Relaxed structures: F-43m AlSb(110) on Pnma LaGaO3(001)

3 cells of AlSb(110) on 2 of LaGaO3(001), with [1-1-2] along [010]; the film is strained by +2.9% and +2.8% in the plane and −1.7% along its normal. The learned potential PET-MAD placed the film on the substrate, for up to three pairs of terminations. DFT then relaxed up to 6 Å on each side of the interface, with the rest of the substrate held and the rest of the film rigid, and the same atoms of each slab alone.

The strained slab of F-43m AlSb(110) alone (33 Al and 33 Sb atoms), relaxed in r2SCAN+rVV10:
66
Lattice="0 7.7711 0 -10.9816 0 0 0 0 35.84" pbc="T T F"
Sb -10.591 2.312 7.019
Sb -3.271 4.904 7.02
Sb -6.932 7.494 7.022
Al -9.481 0.004 7.781
Al -2.16 2.596 7.78
Al -5.819 5.186 7.781
Al -6.092 0.897 9.275
Al -9.752 3.488 9.274
Al -2.433 6.079 9.275
Sb -3.371 0.861 9.365
Sb -7.031 3.45 9.366
Sb -10.693 6.04 9.366
Sb -10.661 2.201 11.477
Al -2.41 2.224 11.495
Al -6.07 4.815 11.495
Sb -3.339 4.79 11.479
Al -9.731 7.405 11.495
Sb -7.001 7.381 11.478
Al -6.077 0.919 13.629
Sb -3.352 0.889 13.63
Al -9.737 3.51 13.629
Sb -7.013 3.48 13.63
Sb -10.673 6.07 13.63
Al -2.416 6.1 13.629
Sb -10.673 2.185 15.774
Al -2.416 2.215 15.773
Al -6.077 4.805 15.773
Sb -3.352 4.775 15.774
Al -9.737 7.395 15.773
Sb -7.013 7.365 15.774
Al -6.077 0.919 17.917
Sb -3.352 0.889 17.918
Al -9.737 3.51 17.917
Sb -7.013 3.48 17.918
Sb -10.673 6.07 17.918
Al -2.416 6.1 17.917
Sb -10.673 2.185 20.061
Al -2.416 2.215 20.06
Al -6.077 4.805 20.06
Sb -3.352 4.775 20.061
Al -9.737 7.395 20.06
Sb -7.013 7.365 20.061
Al -6.077 0.919 22.204
Sb -3.352 0.889 22.205
Al -9.737 3.51 22.204
Sb -7.013 3.48 22.205
Sb -10.673 6.07 22.205
Al -2.416 6.1 22.204
Al -2.411 2.222 24.343
Al -6.072 4.813 24.343
Al -9.732 7.403 24.343
Sb -10.66 2.201 24.359
Sb -3.339 4.791 24.359
Sb -6.999 7.382 24.359
Sb -3.375 0.856 26.474
Sb -7.035 3.446 26.474
Sb -10.696 6.037 26.474
Al -6.094 0.895 26.566
Al -9.755 3.486 26.566
Al -2.434 6.076 26.566
Al -2.162 2.59 28.059
Al -5.823 5.18 28.059
Al -9.483 7.77 28.059
Sb -10.597 2.305 28.821
Sb -3.276 4.896 28.821
Sb -6.936 7.486 28.821

The interface (33 Al, 28 Ga, 28 La, 84 O and 33 Sb atoms), relaxed in r2SCAN+rVV10:
206
Lattice="0 7.7711 0 -10.9816 0 0 0 0 56" pbc="T T F"
O -6.594 7.751 7.025
O -1.103 7.751 7.025
O -10.277 3.737 7.051
O -4.787 3.737 7.051
O -8.108 5.605 7.711
O -2.617 5.605 7.711
Ga -8.649 3.85 8.013
Ga -3.159 3.85 8.013
La -5.672 5.69 8.014
La -0.182 5.69 8.014
La -5.613 1.809 8.068
La -0.122 1.809 8.068
Ga -8.094 7.601 8.078
Ga -2.603 7.601 8.078
O -8.163 2.04 8.212
O -2.672 2.04 8.212
O -9.76 7.546 8.922
O -4.269 7.546 8.922
O -6.809 4.099 9.564
O -1.318 4.099 9.564
O -9.505 4.109 9.662
O -4.014 4.109 9.662
O -7.077 7.564 9.722
O -1.586 7.564 9.722
O -10.963 1.887 10.487
O -5.472 1.887 10.487
La -8.169 2.017 10.8
La -2.679 2.017 10.8
La -8.283 5.786 10.838
La -2.793 5.786 10.838
Ga -5.52 0.005 10.908
Ga -0.029 0.005 10.908
Ga -10.956 3.872 10.879
Ga -5.465 3.872 10.879
O -10.886 5.875 11.204
O -5.395 5.875 11.204
O -9.423 0.274 12.033
O -3.932 0.274 12.033
O -9.508 3.578 12.2
O -4.018 3.578 12.2
O -6.717 0.287 12.391
O -1.226 0.287 12.391
O -6.717 3.599 12.391
O -1.226 3.599 12.391
O -8.187 5.828 13.243
O -2.696 5.828 13.243
Ga -8.236 0 13.624
Ga -2.745 0 13.624
La -10.86 1.943 13.596
La -5.369 1.943 13.596
Ga -8.236 3.886 13.624
Ga -2.745 3.886 13.624
La -5.613 5.828 13.653
La -0.122 5.828 13.653
O -8.286 1.943 14.006
O -2.795 1.943 14.006
O -9.755 4.173 14.858
O -4.265 4.173 14.858
O -9.755 7.484 14.858
O -4.265 7.484 14.858
O -7.01 4.173 15.146
O -1.519 4.173 15.146
O -7.01 7.484 15.146
O -1.519 7.484 15.146
O -5.54 1.943 15.998
O -0.05 1.943 15.998
Ga -5.491 0 16.379
Ga 0 0 16.379
La -8.114 1.943 16.408
La -2.624 1.943 16.408
Ga -5.491 3.886 16.379
Ga 0 3.886 16.379
La -8.358 5.828 16.351
La -2.867 5.828 16.351
O -10.932 5.828 16.761
O -5.441 5.828 16.761
O -9.462 0.287 17.613
O -3.971 0.287 17.613
O -9.462 3.599 17.613
O -3.971 3.599 17.613
O -6.717 0.287 17.901
O -1.226 0.287 17.901
O -6.717 3.599 17.901
O -1.226 3.599 17.901
O -8.187 5.828 18.753
O -2.696 5.828 18.753
Ga -8.236 0 19.135
Ga -2.745 0 19.135
La -10.86 1.943 19.106
La -5.369 1.943 19.106
Ga -8.236 3.886 19.135
Ga -2.745 3.886 19.135
La -5.613 5.828 19.163
La -0.122 5.828 19.163
O -8.286 1.943 19.516
O -2.795 1.943 19.516
O -9.786 7.463 20.343
O -4.298 7.525 20.29
O -4.182 4.127 20.44
O -9.654 4.17 20.518
O -6.926 4.186 20.544
O -1.417 4.184 20.542
O -7.039 7.51 20.684
O -1.556 7.551 20.718
O -10.928 1.929 21.544
O -5.585 1.945 21.56
La -2.845 5.797 21.836
Ga -10.973 0.011 21.888
Ga -5.474 0.018 21.852
La -2.711 1.897 21.89
Ga -5.51 3.884 21.891
Ga -0.048 3.886 21.911
La -8.28 5.803 21.906
La -8.205 2.014 21.951
O -5.435 5.84 22.14
O -0.121 5.867 22.277
O -3.875 0.193 22.973
O -9.464 0.186 23.067
O -1.472 3.442 23.146
O -6.985 3.78 23.164
O -4.16 3.614 23.318
O -9.712 3.807 23.415
O -6.69 0.176 23.488
O -1.244 0.369 23.76
O -2.811 5.72 24.281
O -8.17 5.922 24.421
La -5.465 5.945 24.522
Ga -8.31 0.087 24.585
La -5.451 1.974 24.628
O -8.221 2.001 24.742
Ga -2.519 3.907 24.656
La -10.914 5.847 24.652
La -10.816 2.104 24.827
Ga -8.084 3.959 24.773
Ga -2.751 7.558 24.818
O -4.467 7.712 25.498
O -0.887 4.016 25.613
O -3.209 2.52 25.665
O -6.358 4.171 25.793
O -9.725 7.76 25.875
Al -3.19 1.95 27.358
Sb -9.252 4.507 27.389
Sb -1.767 7.371 27.387
Al -10.026 7.162 27.519
Al -6.637 4.095 27.568
Sb -5.819 1.633 27.756
Sb -1.995 3.301 29.382
Al -2.862 5.86 29.405
Al -10.277 3.183 29.481
Sb -5.569 5.722 29.454
Sb -9.243 0.667 29.667
Al -6.574 0.409 29.844
Al -2.859 1.944 31.584
Al -6.529 4.444 31.625
Sb -9.282 4.496 31.623
Sb -1.996 7.119 31.621
Al -10.275 7.036 31.685
Sb -5.563 1.914 31.762
Sb -9.288 0.61 33.791
Al -6.564 0.58 33.79
Al -10.224 3.171 33.79
Sb -1.967 3.201 33.791
Sb -5.628 5.791 33.791
Al -2.903 5.761 33.79
Sb -5.628 1.905 35.935
Al -2.903 1.875 35.934
Sb -9.288 4.496 35.935
Al -6.564 4.466 35.934
Al -10.224 7.056 35.934
Sb -1.967 7.086 35.935
Sb -9.288 0.61 38.079
Al -6.564 0.58 38.078
Al -10.224 3.171 38.078
Sb -1.967 3.201 38.079
Sb -5.628 5.791 38.079
Al -2.903 5.761 38.078
Sb -5.628 1.905 40.223
Al -2.903 1.875 40.222
Sb -9.288 4.496 40.223
Al -6.564 4.466 40.222
Al -10.224 7.056 40.222
Sb -1.967 7.086 40.223
Sb -9.288 0.61 42.366
Al -6.564 0.58 42.365
Al -10.224 3.171 42.365
Sb -1.967 3.201 42.366
Sb -5.628 5.791 42.366
Al -2.903 5.761 42.365
Sb -5.641 1.889 44.52
Al -2.908 1.868 44.504
Sb -9.302 4.48 44.52
Al -6.569 4.458 44.504
Al -10.229 7.048 44.504
Sb -1.981 7.07 44.52
Sb -9.266 0.644 46.636
Sb -1.945 3.234 46.636
Sb -5.605 5.825 46.636
Al -6.546 0.604 46.727
Al -10.207 3.195 46.727
Al -2.886 5.785 46.727
Al -3.157 1.501 48.22
Al -6.818 4.091 48.22
Al -10.478 6.681 48.22
Sb -5.704 1.785 48.982
Sb -9.365 4.375 48.982
Sb -2.044 6.965 48.982
